Relaxed crystal structures

RbYMnF6 (F-43m), relaxed in r2SCAN+U:
{"group": "F-43m", "cell": {"a": 8.589}, "sites": [["Rb", "4c", 0.25, 0.25, 0.25], ["Mn", "4a", 0, 0, 0], ["Y", "4b", 0.5, 0.5, 0.5], ["F", "24f", 0.2471, 0, 0]]}

RbMnF4 (P4/mbm), relaxed in r2SCAN+U:
{"group": "P4/mbm", "cell": {"a": 5.591, "c": 6.243}, "sites": [["Rb", "2b", 0, 0, 0.5], ["Mn", "2d", 0, 0.5, 0], ["F", "4g", 0.2359, 0.7359, 0], ["F", "4f", 0, 0.5, 0.2949]]}

RbMn2F8 (P2/m), relaxed in r2SCAN+U:
{"group": "P2/m", "cell": {"a": 5.266, "b": 6.501, "c": 5.243, "beta": 90.13}, "sites": [["Rb", "1e", 0.5, 0.5, 0], ["Mn", "1a", 0, 0, 0], ["Mn", "1g", 0.5, 0, 0.5], ["F", "2i", 0, 0.2739, 0], ["F", "2l", 0.5, 0.2738, 0.5], ["F", "2m", 0.1985, 0, 0.3244], ["F", "2m", 0.3288, 0, 0.8053]]}

RbTlMnF5 (Pmmm), relaxed in r2SCAN+U:
{"group": "Pmmm", "cell": {"a": 5.993, "b": 6.038, "c": 4.163}, "sites": [["Tl", "1d", 0.5, 0, 0.5], ["Rb", "1g", 0, 0.5, 0.5], ["Mn", "1a", 0, 0, 0], ["F", "1c", 0, 0, 0.5], ["F", "4y", 0.2195, 0.219, 0]]}

RbKMnF6 (F-43m), relaxed in r2SCAN+U:
{"group": "F-43m", "cell": {"a": 8.727}, "sites": [["Rb", "4c", 0.25, 0.25, 0.25], ["Mn", "4a", 0, 0, 0], ["K", "4b", 0.5, 0.5, 0.5], ["F", "24f", 0.2076, 0, 0]]}
